Relaxed surfaces of ZrTa3N6 (Pmc21)

Miller indices refer to the conventional cell with roughly a = 3.0 Å, b = 8.3 Å, c = 8.3 Å. A slab's termination, or an adsorbate's site, needn't be the most stable one. Unless it was free, the lattice is the bulk crystal's, which may come from another functional.

A (130) slab with O added as an adsorbate (60 N, 1 O, 30 Ta and 10 Zr atoms), relaxed in r2SCAN with the first 50 atoms held:
101
Lattice="8.2685 0 0 0 12.2324 0 0 0 24.127" pbc="T T F"
N 2.772 1.869 5.547
N 1.498 8.07 5.771
Zr 1.573 3.324 6.301
Ta 4.238 1.045 6.403
N 0.261 5.126 6.401
N 3.681 11.276 6.423
N 6.196 0.221 6.532
Ta 8.088 7.308 6.476
Ta 2.576 9.471 6.519
N 5.262 3.091 6.648
N 7.216 9.093 6.622
N 6.237 6.318 6.815
N 3.102 4.964 6.858
N 1.071 11.066 6.935
N 8.047 2.455 7.059
N 4.289 8.573 7.061
Ta 8.051 0.358 7.181
Ta 4.3 6.478 7.248
Zr 5.633 10.409 7.161
Ta 6.827 4.289 7.256
Ta 4.128 3.439 8.223
Zr 1.55 5.489 8.333
Ta 0.039 9.597 8.306
N 3.787 1.235 8.362
N 0.24 7.363 8.405
Ta 2.55 11.651 8.404
N 2.013 3.29 8.451
N 2.161 9.464 8.485
N 7.257 11.375 8.602
N 5.104 5.242 8.679
N 1.021 0.821 8.898
N 3.174 6.924 8.937
N 7.826 4.767 9.045
N 6.057 2.73 9.094
N 4.478 10.863 9.075
Ta 8.125 2.634 9.179
Ta 4.3 8.749 9.232
N 6.386 8.81 9.172
Zr 5.695 0.5 9.342
Ta 6.65 6.608 9.352
Ta 2.572 1.743 10.263
Zr 1.561 7.823 10.297
Ta 0.164 11.774 10.399
N 3.748 3.514 10.537
N 1.904 5.497 10.528
Ta 3.952 5.639 10.475
N 0.284 9.638 10.525
N 2.265 11.703 10.49
N 7.347 1.346 10.645
N 5.112 7.472 10.665
N 0.976 3.101 10.947
N 3.226 9.206 11.014
N 4.404 0.928 11.109
N 6.048 5.06 11.09
N 7.886 7.035 11.074
Ta 8.073 4.899 11.167
Ta 4.283 11.002 11.225
N 6.366 11.103 11.186
Zr 5.689 2.743 11.336
Ta 6.684 8.773 11.417
Ta 2.566 4.009 12.196
Zr 1.554 10.089 12.283
Ta 0.151 1.848 12.395
N 2.222 1.787 12.466
N 3.742 5.792 12.527
N 1.885 7.871 12.501
Ta 3.908 7.803 12.558
N 0.33 11.952 12.553
N 7.295 3.621 12.682
N 5.135 9.726 12.781
N 1.019 5.239 12.947
N 3.146 11.449 13.028
N 6.259 1.108 13.17
N 6.258 7.256 13.211
N 4.308 3.249 13.269
Zr 5.721 5.063 13.317
N 7.921 9.366 13.282
Ta 6.689 11.139 13.253
Ta 4.115 1.034 13.417
Ta 0.154 7.088 13.415
Zr 1.466 0.175 14.476
Ta 0.31 4.151 14.491
Ta 3.938 10.229 14.479
N 0.146 2.041 14.573
N 3.928 8.086 14.627
N 5.198 11.736 14.723
N 7.324 5.573 14.822
N 3.042 1.5 14.995
Ta 6.711 1.139 15.116
N 1.055 7.611 15.053
N 2.062 10.384 15.079
Ta 3.923 3.407 15.239
N 4.556 5.355 15.233
Ta 0.099 9.52 15.239
N 7.803 11.575 15.187
Zr 5.82 7.255 15.341
N 2.019 4.416 15.417
Ta 2.735 6.455 15.535
N 5.531 2.466 15.85
N 6.83 8.828 16.075
O 3 6.831 17.197

A (130) slab with O added as an adsorbate (60 N, 1 O, 30 Ta and 10 Zr atoms), relaxed in r2SCAN with the first 50 atoms held:
101
Lattice="8.2685 0 0 0 12.2324 0 0 0 24.127" pbc="T T F"
N 2.772 1.869 5.547
N 1.498 8.07 5.771
Zr 1.573 3.324 6.301
Ta 4.238 1.045 6.403
N 0.261 5.126 6.401
N 3.681 11.276 6.423
N 6.196 0.221 6.532
Ta 8.088 7.308 6.476
Ta 2.576 9.471 6.519
N 5.262 3.091 6.648
N 7.216 9.093 6.622
N 6.237 6.318 6.815
N 3.102 4.964 6.858
N 1.071 11.066 6.935
N 8.047 2.455 7.059
N 4.289 8.573 7.061
Ta 8.051 0.358 7.181
Ta 4.3 6.478 7.248
Zr 5.633 10.409 7.161
Ta 6.827 4.289 7.256
Ta 4.128 3.439 8.223
Zr 1.55 5.489 8.333
Ta 0.039 9.597 8.306
N 3.787 1.235 8.362
N 0.24 7.363 8.405
Ta 2.55 11.651 8.404
N 2.013 3.29 8.451
N 2.161 9.464 8.485
N 7.257 11.375 8.602
N 5.104 5.242 8.679
N 1.021 0.821 8.898
N 3.174 6.924 8.937
N 7.826 4.767 9.045
N 6.057 2.73 9.094
N 4.478 10.863 9.075
Ta 8.125 2.634 9.179
Ta 4.3 8.749 9.232
N 6.386 8.81 9.172
Zr 5.695 0.5 9.342
Ta 6.65 6.608 9.352
Ta 2.572 1.743 10.263
Zr 1.561 7.823 10.297
Ta 0.164 11.774 10.399
N 3.748 3.514 10.537
N 1.904 5.497 10.528
Ta 3.952 5.639 10.475
N 0.284 9.638 10.525
N 2.265 11.703 10.49
N 7.347 1.346 10.645
N 5.112 7.472 10.665
N 0.969 3.108 10.961
N 3.199 9.255 10.972
N 4.418 0.929 11.106
N 6.044 5.077 11.112
N 7.877 7.06 11.098
Ta 8.088 4.941 11.165
Ta 4.28 11.013 11.246
N 6.383 11.099 11.16
Zr 5.701 2.754 11.349
Ta 6.705 8.818 11.363
Ta 2.532 3.96 12.257
Zr 1.585 10.095 12.3
Ta 0.162 1.815 12.398
Ta 3.979 7.94 12.399
N 2.237 1.779 12.454
N 1.906 7.858 12.496
N 0.338 11.941 12.54
N 3.698 5.809 12.557
N 7.322 3.664 12.705
N 5.157 9.737 12.75
N 0.98 5.333 12.958
N 3.117 11.446 13.041
N 6.327 1.134 13.123
N 4.382 3.223 13.223
N 6.144 7.294 13.211
Ta 6.684 11.128 13.248
Ta 4.176 0.944 13.345
Zr 5.694 5.131 13.343
N 7.94 9.339 13.283
Ta 8.227 7.132 13.45
Ta 2.669 6.263 14.324
Ta 0.171 4.102 14.395
N 3.823 8.044 14.386
Zr 1.53 0.144 14.474
N 0.172 1.993 14.561
N 5.236 11.776 14.568
N 2.115 4.238 14.817
N 7.262 5.613 14.788
Ta 3.99 10.053 14.827
N 1.198 7.476 14.945
N 3.104 1.481 14.999
Ta 6.729 1.099 15.097
Ta 3.962 3.275 15.146
N 4.418 5.497 15.224
Ta 0.201 9.501 15.243
N 2.086 10.368 15.198
N 7.822 11.516 15.174
Zr 5.59 7.394 15.435
N 5.642 2.506 15.828
N 7.218 8.448 16.088
O 4.723 9.35 16.323

A (130) slab (60 N, 30 Ta and 10 Zr atoms), relaxed in r2SCAN with the first 50 atoms held:
100
Lattice="8.2685 0 0 0 12.2324 0 0 0 24.127" pbc="T T F"
N 2.772 1.869 5.547
N 1.498 8.07 5.771
Zr 1.573 3.324 6.301
Ta 4.238 1.045 6.403
N 0.261 5.126 6.401
N 3.681 11.276 6.423
N 6.196 0.221 6.532
Ta 8.088 7.308 6.476
Ta 2.576 9.471 6.519
N 5.262 3.091 6.648
N 7.216 9.093 6.622
N 6.237 6.318 6.815
N 3.102 4.964 6.858
N 1.071 11.066 6.935
N 8.047 2.455 7.059
N 4.289 8.573 7.061
Ta 8.051 0.358 7.181
Ta 4.3 6.478 7.248
Zr 5.633 10.409 7.161
Ta 6.827 4.289 7.256
Ta 4.128 3.439 8.223
Zr 1.55 5.489 8.333
Ta 0.039 9.597 8.306
N 3.787 1.235 8.362
N 0.24 7.363 8.405
Ta 2.55 11.651 8.404
N 2.013 3.29 8.451
N 2.161 9.464 8.485
N 7.257 11.375 8.602
N 5.104 5.242 8.679
N 1.021 0.821 8.898
N 3.174 6.924 8.937
N 7.826 4.767 9.045
N 6.057 2.73 9.094
N 4.478 10.863 9.075
Ta 8.125 2.634 9.179
Ta 4.3 8.749 9.232
N 6.386 8.81 9.172
Zr 5.695 0.5 9.342
Ta 6.65 6.608 9.352
Ta 2.572 1.743 10.263
Zr 1.561 7.823 10.297
Ta 0.164 11.774 10.399
N 3.748 3.514 10.537
N 1.904 5.497 10.528
Ta 3.952 5.639 10.475
N 0.284 9.638 10.525
N 2.265 11.703 10.49
N 7.347 1.346 10.645
N 5.112 7.472 10.665
N 0.978 3.106 10.962
N 3.213 9.231 10.981
N 4.419 0.94 11.102
N 6.039 5.081 11.099
N 7.883 7.063 11.091
N 6.4 11.105 11.138
Ta 8.087 4.939 11.152
Ta 4.299 11.036 11.229
Zr 5.696 2.754 11.33
Ta 6.706 8.832 11.364
Ta 2.516 3.968 12.275
Zr 1.561 10.078 12.284
Ta 0.166 1.828 12.395
Ta 3.991 7.944 12.448
N 2.251 1.766 12.455
N 1.923 7.846 12.533
N 3.693 5.81 12.581
N 0.344 11.946 12.552
N 7.309 3.653 12.69
N 5.155 9.755 12.73
N 0.97 5.335 12.949
N 3.121 11.433 13.027
N 6.296 1.114 13.142
N 4.374 3.213 13.223
N 6.148 7.287 13.177
Ta 6.683 11.158 13.223
Ta 4.176 0.978 13.32
Zr 5.684 5.088 13.294
N 7.922 9.342 13.266
Ta 8.263 7.138 13.405
Ta 0.167 4.099 14.38
Ta 2.692 6.289 14.37
Ta 3.916 10.219 14.448
Zr 1.5 0.168 14.466
N 0.155 2.004 14.567
N 3.913 8.122 14.568
N 5.205 11.743 14.691
N 2.102 4.26 14.814
N 7.237 5.613 14.769
N 3.082 1.483 15.005
N 1.13 7.484 14.978
Ta 6.71 1.107 15.107
N 2.064 10.357 15.104
Ta 3.953 3.269 15.152
N 4.397 5.45 15.225
Ta 0.105 9.535 15.225
N 7.815 11.533 15.205
Zr 5.707 7.252 15.326
N 5.632 2.507 15.855
N 6.91 8.706 16.079
